Relaxed surfaces of NiRuS4 (P21/c)

Miller indices refer to the conventional cell with roughly a = 5.7 Å, b = 5.7 Å, c = 5.7 Å, beta = 89.9°. A slab's termination, or an adsorbate's site, needn't be the most stable one. Unless it was free, the lattice is the bulk crystal's, which may come from another functional.

A (001) slab (8 Ni, 8 Ru and 32 S atoms), relaxed in r2SCAN:
48
Lattice="8.0034 0 0 -0.0045 8.0117 0 0 0 24.1824" pbc="T T F"
S 4.898 0.011 7.226
S 0.894 4.017 7.226
S 0.027 0.893 7.272
S 4.027 4.898 7.272
Ru 6.012 1.923 7.944
Ru 2.008 5.929 7.944
Ni 1.926 2.001 8.007
Ni 5.925 6.007 8.007
S 4.012 3.098 8.37
S 7.149 3.967 8.427
S 0.008 7.103 8.37
S 3.145 7.973 8.427
S 5.99 1.147 10.014
S 1.986 5.153 10.014
S 1.129 2.032 10.124
S 5.129 6.038 10.124
Ru 4.009 0.017 10.678
Ru 0.005 4.023 10.678
Ni 4.002 3.999 10.669
Ni -0.002 8.005 10.669
S 2.87 1.991 11.279
S 6.044 2.885 11.318
S 6.869 5.997 11.279
S 2.04 6.891 11.318
S 4.885 0.042 12.863
S 7.997 0.87 12.905
S 0.881 4.048 12.863
S 3.993 4.876 12.905
Ni 2 2.003 13.508
Ru 6.018 2.007 13.501
Ru 2.014 6.013 13.501
Ni 6 6.009 13.508
S 4.028 3.127 14.069
S 0.024 7.133 14.069
S 7.15 3.99 14.167
S 3.146 7.996 14.167
S 5.972 1.149 15.75
S 1.968 5.155 15.75
S 1.103 2.012 15.815
S 5.103 6.018 15.815
Ru 3.934 0.009 16.234
Ni 4.019 3.931 16.18
Ru 7.934 4.015 16.234
Ni 0.015 7.937 16.18
S 2.892 2.036 16.912
S 6.891 6.042 16.912
S 6.02 2.897 16.951
S 2.016 6.902 16.951

A (010) slab (8 Ni, 8 Ru and 32 S atoms), relaxed in r2SCAN:
48
Lattice="8 0 0 -0.0028 8.0168 0 0 0 24.1718" pbc="T T F"
S 4.023 3.09 7.249
S 0.886 3.973 7.237
S 0.022 7.099 7.249
S 4.885 7.981 7.237
Ru 5.939 1.974 7.953
Ni 2.001 2.063 7.994
Ru 1.937 5.982 7.953
Ni 6 6.072 7.994
S 7.973 0.854 8.373
S 7.129 3.973 8.429
S 3.971 4.863 8.373
S 3.128 7.981 8.429
S 5.144 1.971 10.016
S 1.142 5.979 10.016
S 1.99 2.882 10.098
S 5.989 6.89 10.098
Ni 0.015 0.02 10.668
Ru 4.02 0.013 10.679
Ru 0.019 4.021 10.679
Ni 4.013 4.029 10.668
S 2.043 1.151 11.284
S 6.89 2.051 11.309
S 6.041 5.159 11.284
S 2.889 6.06 11.309
S 4.894 0.049 12.864
S 4.043 3.159 12.89
S 0.893 4.057 12.864
S 0.041 7.167 12.89
Ni 2.023 2.022 13.509
Ru 6.018 2.02 13.496
Ru 2.017 6.029 13.496
Ni 6.022 6.031 13.509
S 7.989 0.875 14.063
S 3.988 4.884 14.063
S 7.148 3.976 14.158
S 3.146 7.985 14.158
S 5.14 1.972 15.745
S 1.138 5.98 15.745
S 1.981 2.864 15.795
S 5.979 6.872 15.795
Ni 0.023 0.075 16.18
Ru 7.946 3.983 16.223
Ni 4.022 4.083 16.18
Ru 3.945 7.991 16.223
S 2.043 1.091 16.932
S 6.902 1.972 16.935
S 6.042 5.099 16.932
S 2.9 5.981 16.935

A (100) slab (8 Ni, 8 Ru and 32 S atoms), relaxed in r2SCAN with the first 24 atoms held:
48
Lattice="8.0028 0 0 0.0017 8.0094 0 0 0 24.1298" pbc="T T F"
S 4.914 0.009 10.078
S 0.021 0.901 10.077
S 0.913 4.013 10.078
S 4.023 4.905 10.077
Ru 2.02 2.009 10.667
Ru 6.021 2.009 10.667
Ru 2.021 6.014 10.667
Ru 6.022 6.014 10.667
S 3.127 0.004 11.255
S 4.019 3.117 11.256
S 7.129 4.009 11.255
S 0.018 7.122 11.256
S 6.032 1.175 12.874
S 1.184 2.017 12.874
S 2.031 5.18 12.874
S 5.186 6.022 12.874
Ni 0.025 0.009 13.499
Ni 4.027 0.009 13.499
Ni 0.026 4.013 13.499
Ni 4.027 4.013 13.499
S 2.869 2.005 14.123
S 6.024 2.847 14.123
S 6.871 6.01 14.123
S 2.023 6.852 14.123
S 5.959 1.104 7.187
S 1.116 1.947 7.181
S 1.959 5.109 7.187
S 5.118 5.952 7.181
Ni 7.97 0.066 7.962
Ni 0.074 3.96 7.966
Ni 3.97 4.07 7.962
Ni 4.076 7.964 7.966
S 2.827 1.984 8.385
S 5.998 2.808 8.388
S 6.829 5.988 8.385
S 1.998 6.813 8.388
S 4.953 0.032 15.77
S 0.05 0.936 15.765
S 0.952 4.037 15.77
S 4.052 4.941 15.765
Ru 2.093 2.021 16.199
Ru 6.037 2.078 16.203
Ru 6.095 6.025 16.199
Ru 2.037 6.082 16.203
S 3.092 0.016 16.855
S 4.033 3.082 16.856
S 7.094 4.021 16.855
S 0.032 7.087 16.856

A (101) slab (12 Ni, 12 Ru and 48 S atoms), relaxed in r2SCAN:
72
Lattice="8 0 0 -0.0149 11.3212 0 0 0 26.4452" pbc="T T F"
S 0.833 7.768 7.053
S 1.103 3.748 7.231
Ru 0.151 5.687 7.504
S 5.291 9.64 7.762
S 4.05 7.979 8.05
S 4.086 2.257 8.144
S 6.099 5.069 8.33
Ni 4.552 0.146 8.488
S 1.096 0.647 9.06
Ru 2.036 2.851 9.187
Ru 2.013 8.375 9.166
S 2.711 10.674 9.224
S 2.938 5.007 9.296
Ni 5.913 2.924 9.39
S 1.214 6.213 9.358
Ni 5.909 8.29 9.37
S 5.967 0.723 10.012
S 5.972 6.202 10.123
S 7.939 9.026 10.206
S 0.014 3.419 10.337
Ni 7.988 0.004 11.101
Ru 4.008 0.007 11.217
S 3.109 2.176 11.208
S 3.119 7.893 11.188
S 4.83 3.473 11.31
Ni 0 5.636 11.271
Ru 3.99 5.642 11.262
S 4.853 9.133 11.267
S 7.961 2.217 12.048
S 7.95 7.913 12.027
S 2.01 10.724 12.349
S 2.025 5.043 12.378
S 5.128 0.618 13.201
Ni 2.005 2.803 13.242
Ru 5.99 2.822 13.23
S 6.855 5.016 13.239
S 5.133 6.3 13.201
Ni 1.982 8.513 13.198
Ru 5.997 8.494 13.21
S 6.859 10.698 13.239
S 1.977 0.592 14.091
S 1.962 6.274 14.061
S 4.038 3.403 14.413
S 4.026 9.099 14.392
S 7.158 7.843 15.13
S 7.134 2.183 15.173
Ru -0.003 5.674 15.178
Ni 3.988 5.68 15.169
S 0.879 9.14 15.231
Ru 7.979 11.309 15.223
S 0.868 3.423 15.252
Ni 3.999 11.312 15.339
S 3.974 7.897 16.103
S 4.049 2.29 16.234
S 6.015 5.114 16.317
S 6.02 10.593 16.428
Ni 6.074 8.392 17.049
Ni 6.078 3.026 17.07
S 2.774 5.103 17.081
S 1.049 6.309 17.144
S 1.276 0.642 17.216
Ru 1.974 2.941 17.274
Ru 1.952 8.465 17.253
S 2.892 10.669 17.38
Ni 7.435 11.17 17.952
S 5.888 6.248 18.11
S 7.901 9.059 18.296
S 7.937 3.337 18.39
S 6.696 1.675 18.678
Ru 3.837 5.629 18.935
S 2.884 7.568 19.209
S 3.152 3.55 19.388
